Relaxed point defects in CH3ON5 (Cc)

Each is one defect in a periodic cell, named by the atoms that it adds and removes. Nearby atoms may have rearranged, and its site needn't be the most stable one. Unless it was free, the lattice is the bulk crystal's, which may come from another functional.

One C vacancy (C9H30N50O10, charge +2), relaxed in r2SCAN+rVV10:
99
Lattice="-4.2936 0 9.2219 -5.8193 8.6648 -0.0058 -5.8193 -8.6648 -0.0058" pbc="T T T"
C -5.835 -4.867 0.097
C -5.667 2.098 0.103
C -5.88 5.518 0.084
N -3.812 -1.022 0.162
N -3.657 -4.561 0.39
N -9.545 -2.73 0.408
N -3.521 2.46 0.438
N -10.776 0.201 0.712
N -6.2 8.521 0.747
N -5.56 -1.793 1.142
N -4.222 -1.617 1.236
N -5.486 4.984 1.25
N -5.466 -5.402 1.28
N -5.3 1.622 1.299
N -4.154 -5.187 1.427
N -9.996 -3.399 1.419
N -3.98 1.857 1.486
H -6.08 -2.319 1.989
H -6.591 7.664 2.029
H -5.895 1.082 2.098
H -6.125 4.366 2.147
H -6.16 -6.194 2.253
O -6.799 6.983 2.776
H -3.566 -0.922 2.913
O -6.624 -6.812 3.021
O -6.551 -3.147 3.022
O -6.545 0.288 3.026
O -6.703 3.679 2.967
H -9.108 -2.582 3.107
H -9.246 4.366 3.148
H -9 1.088 3.18
H -3.323 2.665 3.184
N -3.426 -0.437 3.808
N -12.746 -0.986 3.91
N -9.053 -2.081 3.992
N -9.133 4.856 4.038
N -6.691 -6.05 4.118
N -9.005 -5.505 4.066
N -6.815 4.319 4.123
N -6.723 -2.503 4.156
N -6.651 0.886 4.196
N -8.978 1.333 4.164
H -4.21 0.041 4.266
H -9.887 -1.645 4.378
C -8.074 8.227 4.38
H -9.8 -5.043 4.508
H -9.938 5.308 4.477
C -7.806 -5.455 4.601
C -7.897 -2.02 4.629
H -9.765 1.85 4.553
C -7.959 4.836 4.633
C -7.783 1.379 4.741
N -11.728 -0.812 4.781
N -11.472 2.784 4.959
N -5.799 4.459 5.006
N -5.753 -2.332 5.079
N -5.627 1.028 5.068
N -13.513 0.07 5.559
N -7.375 -4.881 5.737
N -7.599 -1.54 5.845
N -12.192 -0.168 5.782
N -7.581 5.31 5.834
N -7.408 1.825 5.949
N -11.887 3.486 5.946
N -6.26 5.063 6.042
N -6.281 -1.745 6.103
N -6.083 1.594 6.134
H -14.049 0.698 6.195
H -7.948 -4.439 6.501
H -8.255 -1.004 6.554
H -8.151 5.804 6.563
H -7.995 2.369 6.702
O -8.826 -6.661 7.044
O -9.122 -0.228 7.419
O -8.88 -3.746 7.634
O -8.727 3.233 7.635
H -11.571 -0.868 7.729
O -8.968 6.75 7.662
H -11.379 -4.281 7.85
H -5.632 -2.667 7.822
H -11.185 2.486 7.786
H -5.137 0.235 8.022
N -9.079 -6.97 8.22
N -9.173 -0.811 8.59
N -11.514 -1.157 8.705
N -14.636 0.555 8.701
N -11.354 5.535 8.724
N -11.312 -4.713 8.775
N -8.97 -4.346 8.764
N -11.164 2.167 8.753
N -8.834 2.615 8.789
N -9.055 6.115 8.782
N -5.459 -0.058 8.945
H -12.278 -1.712 9.098
H -6.432 -0.387 9.087
H -11.883 1.527 9.064
H -12.142 5.008 9.119
H -12.127 -5.203 9.167
C -10.286 -1.285 9.201

One H vacancy (C10H29N50O10, charge +1, atomic moments summing to 1.5 μB), loosely relaxed in r2SCAN+rVV10:
99
Lattice="-4.2936 0 9.2219 -5.8193 8.6648 -0.0058 -5.8193 -8.6648 -0.0058" pbc="T T T"
C -5.807 -1.351 0.042
C -5.786 -4.871 0.081
C -5.806 5.55 0.112
N -9.454 -2.789 0.396
N -3.667 -0.961 0.44
N -3.642 2.473 0.371
N -3.647 -4.469 0.498
N -11.304 -0.015 0.867
N -9.985 0.306 0.913
N -5.458 1.672 1.182
N -5.448 -5.326 1.296
N -5.457 -1.82 1.25
N -5.399 5.032 1.281
N -9.888 -3.418 1.435
N -4.137 1.887 1.409
N -4.141 -5.063 1.535
N -4.147 -1.558 1.479
H -11.785 -0.506 1.676
H -6.044 1.121 1.932
H -6.06 -5.905 2.016
H -6.023 -2.369 2.021
H -5.971 4.529 2.057
O -6.865 7.328 2.714
O -6.803 -6.783 2.869
O -6.689 0.231 2.893
H -9.152 0.955 2.934
O -6.589 -3.258 3.032
H -9.101 -2.676 3.135
O -6.715 3.741 3.084
H -3.497 -0.773 3.195
H -3.497 2.564 3.173
H -9.211 4.456 3.243
N -12.679 -0.924 3.92
N -9.15 1.334 3.876
N -6.871 -6.203 4.05
N -9.064 -2.202 4.038
N -9.195 -5.705 4.103
N -3.329 -0.351 4.12
N -6.852 0.812 4.058
N -9.106 4.963 4.126
N -6.745 -2.639 4.181
N -6.813 4.361 4.232
H -9.981 1.788 4.259
H -9.899 -1.733 4.394
H -9.964 -5.206 4.548
C -8.005 1.342 4.534
C -7.981 -5.674 4.62
H -4.115 0.082 4.625
H -9.935 5.367 4.576
C -7.944 8.259 4.638
C -7.906 -2.141 4.669
N -11.604 -0.868 4.707
C -7.94 4.926 4.742
N -11.624 2.635 4.852
N -5.876 0.941 4.979
N -5.758 -2.46 5.084
N -5.803 4.489 5.118
N -7.688 1.798 5.75
N -7.539 -5.173 5.784
N -13.315 -0.035 5.84
N -7.58 -1.652 5.874
N -12.02 -0.337 5.853
N -12.031 3.257 5.905
N -7.566 5.406 5.938
N -6.383 1.54 6.006
N -12.079 -3.545 6.145
N -6.261 -1.862 6.111
H -8.259 2.352 6.523
H -8.079 -4.672 6.567
H -8.175 -1.11 6.62
H -8.158 5.957 6.701
O -9.351 -7 7.206
O -8.787 3.235 7.533
O -8.783 -3.796 7.631
O -8.81 -0.225 7.604
H -5.927 0.902 7.621
H -11.273 2.601 7.628
H -11.324 -0.933 7.705
O -8.9 6.737 7.661
H -11.331 -4.403 7.782
H -5.577 -2.632 7.866
N -9.265 -7.599 8.302
N -5.726 0.429 8.527
N -11.25 2.203 8.568
N -11.232 -4.927 8.658
N -11.275 -1.312 8.654
N -8.93 2.636 8.694
N -8.929 -4.347 8.803
N -8.957 -0.829 8.761
N -11.305 5.637 8.798
N -8.973 6.066 8.788
H -12.066 1.695 8.896
H -12.075 -1.812 9.04
H -6.478 -0.055 9.047
C -4.506 0.444 8.966
H -12.072 -5.309 9.106
N -13.954 0.949 9.075
C -10.087 2.14 9.193
H -12.094 5.134 9.208

One H vacancy (C10H29N50O10, charge -1), loosely relaxed in r2SCAN+rVV10:
99
Lattice="-4.2936 0 9.2219 -5.8193 8.6648 -0.0058 -5.8193 -8.6648 -0.0058" pbc="T T T"
C -5.828 -8.24 0.038
C -5.836 -4.747 0.049
C -5.847 5.54 0.018
N -9.499 -2.806 0.291
N -3.695 -1.013 0.338
N -9.496 0.81 0.306
N -3.713 2.443 0.317
N -3.68 -4.424 0.377
N -11.215 -0.177 1.141
N -5.464 -5.241 1.235
N -5.516 -1.803 1.157
N -5.498 1.61 1.184
N -5.451 5.044 1.196
N -9.938 -3.409 1.346
N -9.889 0.073 1.304
N -4.138 -5.028 1.423
N -4.191 -1.601 1.372
N -4.172 1.841 1.362
H -6.089 -2.341 1.918
H -11.791 -0.751 1.912
H -6.049 -5.801 1.987
H -6.072 1.065 1.959
H -6.026 4.531 1.98
O -6.672 7.107 2.84
O -6.734 -6.68 2.905
O -6.671 -3.242 2.937
O -6.725 0.216 2.922
O -6.719 3.694 2.956
H -9.168 -2.638 3.087
H -9.264 0.83 3.053
H -3.445 2.55 3.148
H -9.239 4.38 3.14
H -3.333 -0.814 3.204
N -9.176 -5.651 4.046
N -9.124 -2.203 4.009
N -12.527 -0.964 4.024
N -9.19 1.288 3.966
N -6.853 -6.112 4.085
N -6.801 -2.639 4.098
N -3.19 -0.403 4.12
N -6.865 0.832 4.076
N -6.828 4.312 4.113
N -9.15 4.802 4.066
H -9.952 -1.709 4.382
H -10.005 1.748 4.373
H -9.982 -5.187 4.466
H -9.935 5.321 4.461
C -7.991 -5.624 4.63
C -7.951 -2.137 4.608
H -3.955 0.068 4.588
C -8.018 1.34 4.571
C -7.957 4.841 4.638
C -7.779 8.245 4.651
N -11.464 -0.863 4.846
N -11.649 2.725 4.94
N -5.796 -2.454 4.978
N -5.859 1.021 4.96
N -5.809 4.459 4.988
N -7.615 -5.135 5.818
N -7.603 -1.635 5.802
N -13.209 0.029 5.844
N -7.674 1.846 5.764
N -7.582 5.323 5.831
N -11.893 -0.266 5.925
N -6.278 -1.849 6.011
N -6.351 1.633 5.982
N -12.109 3.317 5.991
N -6.265 5.073 6.027
H -8.268 2.368 6.526
H -8.193 -4.627 6.588
H -8.192 -1.09 6.562
H -8.182 5.874 6.597
O -8.84 -0.223 7.517
O -8.931 3.213 7.517
O -8.937 6.639 7.518
O -8.865 -3.685 7.555
H -11.392 -0.841 7.622
O -9.039 -6.837 7.711
H -11.429 2.555 7.706
H -11.391 -4.306 7.761
H -5.594 -2.612 7.772
H -5.583 0.971 7.816
N -11.33 -1.245 8.575
N -11.359 2.146 8.64
N -11.329 -4.667 8.715
N -8.994 -4.236 8.741
N -8.993 -0.828 8.676
N -5.516 0.526 8.73
N -14.855 1.057 8.732
N -9.034 2.605 8.679
N -11.339 5.618 8.686
N -9.012 6.032 8.678
H -12.129 -1.744 8.963
H -12.171 1.651 9.03
H -12.103 -5.221 9.08
H -6.288 -0.036 9.077
H -12.143 5.133 9.088
C -10.156 -1.315 9.176
C -10.171 2.095 9.213

One N vacancy (C10H30N49O10, charge -2, atomic moments summing to 0.7 μB), relaxed in r2SCAN+rVV10:
99
Lattice="-4.2936 0 9.2219 -5.8193 8.6648 -0.0058 -5.8193 -8.6648 -0.0058" pbc="T T T"
N -0.65 0.366 0.12
N -8.761 0.578 0.178
N -3.723 -4.44 0.311
N -9.517 -2.75 0.284
N -3.614 2.416 0.323
N -3.626 -1.018 0.455
H -1.426 -0.078 0.595
C -11.041 0.241 0.654
N -5.516 1.712 1.019
N -5.493 -5.347 1.115
N -5.478 -1.849 1.159
N -5.486 5.125 1.177
N -4.186 -5.063 1.341
N -9.971 -3.348 1.333
N -4.192 1.829 1.318
N -4.173 -1.613 1.457
H -6.136 1.199 1.703
H -6.116 -5.915 1.835
N -10.722 -0.212 1.82
H -6.117 -2.345 1.894
H -6.063 4.591 1.934
H -11.55 -0.629 2.265
O -6.989 -6.666 2.709
O -6.754 0.169 2.816
O -6.853 -3.177 2.862
O -6.771 3.708 2.906
H -9.458 0.682 2.968
H -9.306 -2.396 3.09
H -3.645 2.533 3.069
H -9.292 4.307 3.112
O -6.952 7.014 3.145
H -3.448 -0.836 3.373
N -9.268 1.258 3.815
N -7.028 -6.074 3.879
N -9.36 -5.712 3.993
N -6.92 -2.583 4.033
N -6.934 0.786 3.954
N -9.244 -2.117 4.069
N -6.893 4.295 4.075
N -9.229 4.705 4.05
N -12.743 -0.929 4.229
H -10.066 1.726 4.237
N -3.405 -0.48 4.325
H -10.128 -5.168 4.391
C -8.097 1.299 4.432
H -10.003 5.273 4.395
C -8.137 -5.601 4.486
H -10.02 -1.566 4.457
C -8.034 -2.069 4.608
H -4.16 0.136 4.62
C -8.027 4.811 4.6
N -11.768 2.826 4.651
C -7.986 8.332 4.82
N -5.871 -2.436 4.867
N -5.942 1.007 4.851
N -5.871 4.493 4.927
N -11.649 -0.692 4.983
N -7.696 -5.079 5.641
N -7.764 1.824 5.629
N -6.349 -5.232 5.721
N -7.624 -1.607 5.798
N -7.654 5.326 5.777
N -6.295 -1.848 5.935
N -13.37 0.271 5.923
N -6.442 1.632 5.862
N -12.035 0.026 6.003
N -6.329 5.113 5.963
H -8.286 2.411 6.418
H -8.235 -4.57 6.452
H -8.165 -1.037 6.638
H -8.245 5.863 6.552
H -14.175 0.952 7.146
O -8.885 -3.731 7.464
H -11.089 2.857 7.514
O -8.584 3.32 7.486
O -8.937 6.684 7.49
H -11.243 -0.787 7.644
O -8.686 -0.232 7.583
H -11.442 -4.412 7.652
H -5.598 -2.578 7.718
O -8.873 -7.246 7.907
H -5.023 0.52 8.346
N -11.225 2.415 8.423
N -11.315 -4.919 8.527
N -11.169 -1.414 8.456
N -9.017 -4.32 8.636
N -8.838 2.683 8.621
N -11.356 5.679 8.646
N -8.873 -0.862 8.728
N -9.027 6.105 8.667
H -12.482 1.253 8.84
H -12.102 -5.419 8.949
H -12.041 -1.562 8.963
C -10.095 2.271 9.026
H -12.125 5.107 8.997
C -10.144 -4.883 9.133
N -14.304 0.729 9.074
C -10.048 -1.371 9.161
C -10.162 5.616 9.214

One interstitial C atom (C11H30N50O10, charge -2), loosely relaxed in r2SCAN+rVV10:
101
Lattice="-4.2936 0 9.2219 -5.8193 8.6648 -0.0058 -5.8193 -8.6648 -0.0058" pbc="T T T"
C -5.906 -4.797 0.028
C -5.954 5.587 0.006
H -7.579 1.955 0.132
C -5.556 2.156 0.054
N -3.761 -0.931 0.216
N -9.605 -2.761 0.256
N -9.458 0.764 0.392
N -3.737 -4.521 0.566
N -5.514 -1.766 1.15
N -11.291 -0.074 1.138
N -5.601 -5.37 1.231
N -5.279 1.531 1.238
N -3.029 2.21 1.174
N -5.545 5.082 1.178
N -4.188 -1.509 1.29
N -4.214 5.293 1.314
N -9.982 0.171 1.409
N -4.288 -5.177 1.538
C -4.058 1.867 1.842
H -6.07 -2.308 1.946
H -11.912 -0.589 1.877
H -6.034 1.137 1.85
H -6.19 -5.845 1.982
H -6.139 4.518 1.962
O -6.831 7.214 2.829
O -6.707 -3.179 2.885
O -6.808 0.171 2.944
H -3.993 1.911 2.926
O -6.865 3.743 2.853
H -9.288 -2.713 3.063
H -3.498 -0.851 3.121
H -9.444 4.237 3.139
H -9.29 0.882 3.18
O -6.488 -6.751 3.295
N -9.207 -2.169 3.923
N -12.73 -0.888 4.009
N -6.964 4.374 4.007
N -9.304 4.779 4
N -6.885 -2.619 4.058
N -3.428 -0.495 4.075
N -6.875 0.818 4.087
N -9.193 1.277 4.113
H -10.025 -1.701 4.312
N -6.61 -6.059 4.409
H -4.192 0.083 4.441
H -10.102 5.235 4.444
N -8.972 -5.706 4.475
H -9.959 1.826 4.511
C -8.107 4.851 4.549
C -8.048 -2.136 4.554
C -7.976 1.373 4.642
C -8.031 8.275 4.585
N -11.678 -0.712 4.83
N -5.92 4.617 4.834
N -5.827 1.034 4.911
C -7.788 -5.562 4.967
N -5.902 -2.442 4.963
H -9.672 -5.245 5.057
N -11.386 2.824 5.215
N -7.724 5.386 5.717
N -7.732 -1.658 5.765
N -13.445 0.085 5.762
N -7.589 1.939 5.791
N -12.111 -0.123 5.893
N -6.258 1.706 5.936
N -6.382 5.231 5.867
N -6.411 -1.86 5.996
N -7.31 -4.976 6.106
N -11.794 3.483 6.253
H -8.352 -1.103 6.521
H -8.315 5.877 6.495
H -13.99 0.662 6.554
H -8.34 2.67 6.709
H -7.882 -4.448 6.827
O -9.053 -0.279 7.402
O -8.731 -7.156 7.529
O -8.897 3.288 7.457
O -9.044 6.689 7.486
H -5.439 0.934 7.626
H -11.157 -4.234 7.714
H -11.475 -0.945 7.665
O -8.745 -3.578 7.774
H -5.768 -2.585 7.8
H -11.247 2.771 7.924
N -5.36 0.324 8.446
N -11.317 -4.715 8.6
N -11.414 -1.307 8.617
N -9.104 -0.816 8.601
N -8.8 2.579 8.613
N -14.716 0.903 8.678
H -6.813 2.909 8.663
N -11.468 5.671 8.722
N -9.129 6.087 8.652
N -8.97 -4.283 8.867
H -6.238 0.094 8.91
N -11.096 2.401 8.873
H -12.17 -1.891 8.978
N -7.486 2.152 8.996
C -10.059 -8.284 9.14
C -10.212 -1.332 9.174
H -12.238 5.155 9.152

One interstitial O atom (C10H30N50O11, charge -2), loosely relaxed in r2SCAN+rVV10:
101
Lattice="-4.2936 0 9.2219 -5.8193 8.6648 -0.0058 -5.8193 -8.6648 -0.0058" pbc="T T T"
N -3.937 2.255 0.047
C -5.73 5.591 0.044
H -7.541 -5.239 0.089
C -5.819 -1.354 0.053
N -3.493 -4.187 0.195
N -3.657 -1.012 0.311
N -9.382 -2.845 0.42
N -9.588 0.685 0.362
N -5.735 1.587 0.996
N -5.138 -5.281 1.148
N -4.382 1.658 1.094
N -5.418 -1.814 1.244
N -11.431 -0.065 1.155
N -9.671 3.782 1.234
N -5.4 5.051 1.228
N -9.892 -3.447 1.439
N -4.088 -1.591 1.38
N -10.108 0.11 1.392
O -7.771 -5.877 1.706
H -6.291 1.116 1.808
H -12.012 -0.597 1.898
H -6.019 4.505 1.993
H -6.883 -6.028 2.076
H -5.992 -2.393 2.053
H -8.38 -6.015 2.468
O -6.877 0.277 2.877
O -6.706 3.69 2.889
O -6.743 7.07 2.903
O -6.61 -3.175 2.97
H -9.208 4.354 2.976
H -3.366 -0.79 3.057
H -9.418 0.895 3.133
H -9.155 -2.743 3.216
O -12.13 1.55 3.585
N -9.157 4.746 3.931
N -3.321 -0.43 4.011
N -6.966 0.89 4.039
N -6.736 -2.533 4.112
N -9.083 -2.227 4.095
N -12.683 -1.067 4.095
N -9.299 1.298 4.06
N -6.84 4.276 4.061
N -8.959 -6.046 4.219
H -3.944 0.343 4.249
H -9.961 5.224 4.334
N -6.602 -6.234 4.504
H -9.917 -1.803 4.502
H -10.082 1.801 4.478
H -9.749 -5.531 4.606
C -8.095 1.379 4.6
C -7.998 4.768 4.562
C -7.959 8.21 4.604
C -7.892 -2.089 4.652
C -7.858 -5.717 4.826
N -5.926 1.083 4.88
N -5.715 -2.296 4.957
N -11.663 -0.964 4.968
N -5.839 4.426 4.957
N -11.483 2.912 5.311
N -7.529 -1.548 5.822
N -13.394 -0.017 5.8
N -7.72 1.882 5.784
N -7.663 5.217 5.782
N -7.55 -4.894 5.862
N -6.383 1.677 5.933
N -6.189 -1.696 5.994
N -12.093 -0.33 6.007
N -6.338 4.994 5.999
N -6.221 -4.934 6.164
H -8.198 -4.316 6.49
H -13.96 0.549 6.541
H -8.149 -1.065 6.597
H -8.39 2.471 6.563
H -8.214 5.759 6.551
O -9.159 3.2 7.335
O -8.844 -7.223 7.514
O -8.925 -3.44 7.484
O -8.924 -0.275 7.523
O -8.699 6.675 7.615
H -5.628 1.017 7.69
H -11.758 2.857 7.711
H -11.298 -4.392 7.82
H -5.393 -2.521 7.752
H -11.411 -0.96 7.778
N -5.543 0.429 8.521
N -9.287 2.567 8.492
N -8.873 -4.111 8.623
N -11.642 2.302 8.572
N -11.1 -4.929 8.659
N -11.326 -1.288 8.742
N -8.998 -0.858 8.699
N -14.859 0.874 8.675
N -11.197 5.74 8.682
N -8.854 6.049 8.763
H -6.386 0.078 8.975
H -12.432 1.842 9.022
H -12.05 5.262 9.024
H -12.083 -1.846 9.138
C -10.433 2.146 9.068
C -10.217 -8.248 9.17
C -9.887 -4.786 9.21

One interstitial O atom (C10H30N50O11, charge -1, atomic moments summing to 0.7 μB), loosely relaxed in r2SCAN+rVV10:
101
Lattice="-4.2936 0 9.2219 -5.8193 8.6648 -0.0058 -5.8193 -8.6648 -0.0058" pbc="T T T"
C -5.85 -1.378 0.038
C -5.726 5.582 0.041
N -3.484 -4.249 0.277
N -3.687 -1.042 0.312
N -9.385 -2.832 0.43
N -9.598 0.694 0.351
N -5.639 1.575 1.009
N -5.206 -5.276 1.15
N -4.286 1.67 1.053
N -5.454 -1.85 1.227
N -11.425 -0.08 1.153
N -5.4 5.064 1.235
N -3.918 -4.903 1.308
N -4.125 -1.626 1.375
N -10.104 0.116 1.385
N -9.895 -3.423 1.454
O -7.802 -5.64 1.656
H -6.176 1.103 1.831
H -12.008 -0.63 1.888
H -6.886 -5.675 1.978
H -6.011 -2.407 2.03
H -6.016 4.514 1.985
H -8.385 -5.986 2.357
O -6.796 0.261 2.887
O -6.714 3.683 2.895
O -6.806 7.09 2.879
O -6.592 -3.213 3.022
H -3.457 -0.864 3.08
H -9.359 0.898 3.11
H -9.207 4.35 3.069
H -9.132 -2.675 3.189
O -6.43 -7.074 3.534
N -3.39 -0.486 4.027
N -6.909 0.876 4.044
N -9.244 1.3 4.039
N -9.136 4.73 4.024
N -6.727 -2.548 4.147
N -9.066 -2.187 4.084
N -12.727 -1.031 4.064
N -6.812 4.274 4.066
N -9.008 -5.954 4.21
H -4.133 0.126 4.368
H -9.918 5.246 4.424
N -6.665 -6.25 4.457
H -9.894 -1.728 4.465
H -10.011 1.817 4.461
H -9.805 -5.426 4.585
C -8.041 1.374 4.59
C -7.95 4.769 4.607
C -8.026 8.182 4.606
C -7.881 -2.066 4.661
C -7.91 -5.669 4.819
N -11.694 -0.893 4.921
N -5.882 1.067 4.902
N -5.78 4.434 4.924
N -5.721 -2.331 5.017
N -11.522 2.875 5.27
N -7.533 -1.526 5.837
N -13.453 -0.026 5.794
N -7.684 1.878 5.778
N -7.571 5.233 5.808
N -7.587 -4.888 5.889
N -6.355 1.664 5.948
N -6.205 -1.716 6.043
N -12.133 -0.29 5.976
N -6.241 5.012 5.979
N -6.281 -4.992 6.133
H -8.379 2.46 6.542
H -8.166 -1.029 6.611
H -14.02 0.529 6.558
H -8.123 5.774 6.588
H -8.278 -4.166 6.704
O -9.193 3.166 7.29
O -8.867 -7.236 7.501
O -8.796 -3.479 7.497
O -8.944 -0.282 7.523
O -8.688 6.662 7.61
H -11.23 -4.409 7.711
H -5.65 0.965 7.685
H -5.418 -2.522 7.762
H -11.429 -0.952 7.758
H -11.741 2.81 7.781
N -5.559 0.407 8.536
N -9.271 2.556 8.463
N -11.07 -4.923 8.573
N -8.816 -4.179 8.642
N -11.609 2.265 8.631
N -11.347 -1.314 8.71
N -9.022 -0.881 8.692
N -14.876 0.868 8.669
N -11.195 5.705 8.675
N -8.852 6.042 8.761
H -6.392 0.021 8.979
H -12.119 -1.849 9.112
H -12.386 1.771 9.072
C -10.382 2.121 9.093
H -12.035 5.248 9.056
C -10.226 -8.269 9.168
H -11.844 -5.243 9.166
C -9.886 -4.806 9.173
N -8.184 2.262 9.203

One interstitial N atom (C10H30N51O10, charge +1), loosely relaxed in r2SCAN+rVV10:
101
Lattice="-4.2936 0 9.2219 -5.8193 8.6648 -0.0058 -5.8193 -8.6648 -0.0058" pbc="T T T"
C -6.019 -8.276 0.002
C -5.761 5.603 0.026
C -5.824 -4.776 0.051
C -5.821 2.092 0.071
N -3.645 -4.463 0.323
N -9.411 -2.757 0.299
N -3.656 2.457 0.324
N -3.666 -0.971 0.401
N -9.65 0.64 0.477
N -11.528 -0.233 1.142
N -5.423 -5.269 1.231
N -5.469 -1.799 1.211
N -5.401 1.614 1.249
N -5.354 5.074 1.19
N -9.841 -3.387 1.34
N -4.089 -5.06 1.376
N -4.158 -1.546 1.449
N -10.211 -0.05 1.388
N -4.073 1.854 1.388
H -5.987 -5.809 2.014
H -6.035 -2.375 1.985
H -5.97 1.092 2.041
H -5.925 4.545 1.97
H -6.452 7.697 1.965
O -7.036 7.04 2.703
O -6.633 -6.686 2.975
O -6.564 -3.256 2.955
O -6.68 0.257 2.987
O -6.614 3.71 2.962
H -9.048 -2.648 3.061
H -9.251 0.81 3.088
H -3.35 2.676 3.092
H -9.157 4.329 3.117
H -3.612 -0.794 3.182
N -6.955 7.659 3.876
N -9.092 -5.544 4.002
N -9.01 -2.179 3.967
N -9.196 1.322 3.961
N -9.089 4.757 4.041
N -6.779 -6.064 4.126
N -6.702 -2.641 4.111
N -3.402 -0.352 4.087
N -6.866 0.867 4.138
N -6.755 4.313 4.121
H -9.851 -1.735 4.327
H -9.906 -5.092 4.422
H -10.021 1.772 4.357
H -9.902 5.219 4.452
C -7.987 8.255 4.52
C -7.923 -5.526 4.613
C -7.855 -2.132 4.604
N -11.638 -0.924 4.592
H -4.143 0.15 4.584
C -8.039 1.364 4.599
C -7.911 4.805 4.633
N -5.707 -2.478 5.007
N -11.604 2.74 5.025
N -5.754 4.489 5.012
N -5.903 1.043 5.066
N -13.224 0.028 5.646
N -11.905 -0.297 5.674
N -7.574 -5.047 5.818
N -7.52 -1.651 5.809
N -7.746 1.857 5.81
N -7.562 5.3 5.832
N -6.199 -1.877 6.036
N -6.237 5.088 6.048
N -6.439 1.644 6.077
N -12.082 3.356 6.053
H -13.623 0.531 6.435
H -8.164 -4.499 6.549
H -8.116 -1.127 6.567
H -8.354 2.398 6.569
H -8.15 5.847 6.562
O -9.709 -6.772 6.952
O -8.918 -3.68 7.542
O -8.8 -0.265 7.54
H -11.241 -1.051 7.606
O -8.954 3.232 7.56
O -8.834 6.769 7.556
N -8.757 -7.037 7.676
H -11.395 -4.3 7.782
H -5.53 -2.582 7.781
H -5.788 1.001 7.762
H -11.439 2.583 7.846
N -11.261 -1.332 8.583
N -5.648 0.467 8.633
N -11.305 -4.753 8.696
N -8.987 -4.284 8.7
N -8.942 -0.845 8.709
N -11.322 2.12 8.749
N -9.006 2.611 8.717
N -11.266 5.712 8.725
N -8.93 6.12 8.699
N -14.933 0.951 8.796
H -12.058 -1.861 8.944
H -6.445 -0.051 9.046
H -12.116 -5.215 9.113
H -12.042 5.172 9.109
C -10.092 -1.356 9.211
H -12.102 1.663 9.206

One interstitial N atom (C10H30N51O10, charge +3), loosely relaxed in r2SCAN+rVV10:
101
Lattice="-4.2936 0 9.2219 -5.8193 8.6648 -0.0058 -5.8193 -8.6648 -0.0058" pbc="T T T"
C -5.852 -8.256 0.011
C -5.832 -4.797 0.015
C -5.844 2.085 0.002
C -5.713 -1.323 0.076
N -3.616 2.112 0.121
N -3.662 -4.413 0.231
N -9.615 -2.404 0.164
N -9.518 0.789 0.344
N -3.513 -1.18 0.359
N -5.425 1.504 1.13
N -5.38 -5.244 1.196
N -5.338 -1.871 1.24
N -11.289 -0.068 1.2
N -4.066 1.534 1.179
N -4.055 -5.006 1.313
N -4.429 4.31 1.289
N -5.647 5.254 1.259
N -10.057 -2.985 1.392
N -3.997 -1.765 1.4
N -9.968 0.17 1.389
H -6.023 0.956 1.907
H -5.913 -5.778 1.958
H -5.952 -2.34 1.979
H -11.843 -0.568 1.974
H -6.493 4.244 2.279
O -6.787 0.161 2.786
O -6.652 -6.69 2.932
O -6.855 -3.157 2.911
O -6.846 3.553 2.91
H -3.333 2.636 2.993
H -9.262 -2.238 3.149
H -3.28 -0.833 3.137
H -9.3 0.873 3.063
H -9.319 4.339 3.09
O -6.626 7.18 3.054
N -9.109 -5.559 3.892
N -6.861 0.713 3.969
N -9.166 1.299 3.986
N -9.223 4.763 4.019
N -6.812 -6.126 4.088
N -6.895 -2.65 4.103
N -9.163 -1.956 4.123
N -3.252 -0.378 4.051
N -6.921 4.204 4.085
N -12.583 -0.884 4.192
H -9.954 -5.16 4.303
H -4.1 0.06 4.426
C -7.973 1.252 4.539
H -9.953 1.744 4.463
H -10.03 5.23 4.45
C -7.973 -5.587 4.561
H -9.951 -1.5 4.598
C -8.045 4.763 4.586
C -7.984 -2.07 4.692
C -7.92 8.315 4.683
N -5.818 0.828 4.825
N -5.872 4.345 4.924
N -5.851 -2.613 4.957
N -11.657 2.673 5.008
N -11.597 -0.717 5.099
N -7.551 1.691 5.735
N -7.656 -5.133 5.782
N -7.613 5.251 5.762
N -7.552 -1.699 5.904
N -13.401 0.14 5.88
N -6.237 1.42 5.893
N -6.256 -2.043 6.049
N -12.176 3.271 6.034
N -6.293 4.977 5.951
N -12.091 -0.103 6.122
H -8.26 -4.596 6.51
H -8.097 2.213 6.477
H -8.152 5.793 6.461
H -13.993 0.699 6.595
H -8.077 -1.11 6.673
O -9.148 6.705 7.431
O -8.979 -3.71 7.465
O -8.919 3.111 7.475
O -8.922 -7.106 7.556
H -5.645 -2.628 7.639
O -8.719 -0.237 7.63
H -5.561 0.826 7.697
H -11.422 -4.419 7.765
H -11.277 -0.708 7.84
H -11.449 2.672 7.808
N -9.025 -4.268 8.641
N -5.483 0.378 8.614
N -8.984 2.487 8.595
N -11.376 5.59 8.583
N -9.104 6.26 8.606
N -11.341 -4.781 8.716
N -14.831 0.953 8.701
N -11.195 -1.147 8.762
N -8.84 -0.895 8.752
N -11.352 2.305 8.761
H -6.294 -0.07 9.044
H -12.214 5.111 8.993
H -12.07 -5.404 9.068
H -12.026 -1.541 9.192
H -12.154 1.816 9.173
C -10.262 5.624 9.204
